Relaxed structures: Fm-3m Ca(100) on Fm-3m YSb(100)

5 cells of Ca(100) on 4 of YSb(100), with [031] along [011]; the film is strained by −0.3% and −0.3% in the plane and +0.3% along its normal. The learned potential PET-MAD placed the film on the substrate, for up to three pairs of terminations. DFT then relaxed up to 6 Å on each side of the interface, with the rest of the substrate held and the rest of the film rigid, and the same atoms of each slab alone.

The interface (Ca25Sb16Y16), relaxed in r2SCAN+rVV10:
57
Lattice="8.7574 0 0 0 8.7574 0 0 0 38.4" pbc="T T F"
Sb 4.376 0.008 7.498
Sb 8.755 0.008 7.498
Sb 4.376 4.386 7.498
Sb 8.755 4.386 7.498
Y 2.186 2.198 7.747
Y 6.564 2.198 7.747
Y 2.186 6.577 7.747
Y 6.564 6.577 7.747
Y 0.001 0.006 10.656
Y 4.379 0.006 10.656
Sb 2.188 2.196 10.736
Sb 6.567 2.196 10.736
Y 0.001 4.385 10.656
Y 4.379 4.385 10.656
Sb 2.188 6.575 10.736
Sb 6.567 6.575 10.736
Sb 0.008 0.017 13.756
Sb 4.368 0.016 13.756
Y 2.188 2.197 13.806
Y 6.567 2.197 13.819
Sb 0.009 4.377 13.755
Sb 4.369 4.376 13.756
Y 2.188 6.575 13.82
Y 6.566 6.576 13.758
Y 8.704 0.009 16.718
Y -0.001 4.439 16.717
Y 4.428 4.387 16.719
Y 4.378 8.714 16.719
Sb 6.567 6.576 16.837
Sb 6.567 2.198 17.064
Sb 2.188 6.577 17.064
Sb 2.188 2.198 17.483
Ca 4.806 1.701 19.82
Ca 8.317 2.708 19.82
Ca 2.689 4.827 19.821
Ca 1.682 8.339 19.819
Ca 6.556 6.587 19.863
Ca 7.45 0.418 22.668
Ca 2.179 2.208 22.74
Ca 5.666 3.997 22.667
Ca 0.389 5.695 22.666
Ca 3.969 7.479 22.669
Ca 4.806 1.333 25.45
Ca 8.309 3.085 25.45
Ca 3.054 4.836 25.45
Ca 6.557 6.588 25.45
Ca 1.303 8.339 25.45
Ca 7.433 0.453 28.22
Ca 2.179 2.205 28.22
Ca 5.681 3.956 28.22
Ca 0.427 5.708 28.22
Ca 3.93 7.459 28.22
Ca 4.808 1.323 30.914
Ca 8.311 3.075 30.914
Ca 3.057 4.826 30.914
Ca 6.56 6.578 30.914
Ca 1.306 8.329 30.914

The strained slab of Fm-3m Ca(100) alone (Ca25), relaxed in r2SCAN+rVV10:
25
Lattice="8.7574 0 0 0 8.7574 0 0 0 24" pbc="T T F"
Ca 4.802 1.33 6.537
Ca 8.305 3.081 6.537
Ca 3.051 4.833 6.537
Ca 6.554 6.584 6.537
Ca 1.299 8.336 6.537
Ca 7.427 0.459 9.23
Ca 2.172 2.211 9.23
Ca 5.675 3.962 9.23
Ca 0.421 5.714 9.23
Ca 3.924 7.465 9.23
Ca 4.799 1.34 12
Ca 8.302 3.091 12
Ca 3.048 4.843 12
Ca 6.551 6.594 12
Ca 1.296 8.345 12
Ca 7.426 0.46 14.77
Ca 2.172 2.211 14.77
Ca 5.675 3.963 14.77
Ca 0.421 5.714 14.77
Ca 3.924 7.466 14.77
Ca 4.802 1.33 17.463
Ca 8.305 3.081 17.463
Ca 3.05 4.833 17.463
Ca 6.553 6.584 17.463
Ca 1.299 8.336 17.463
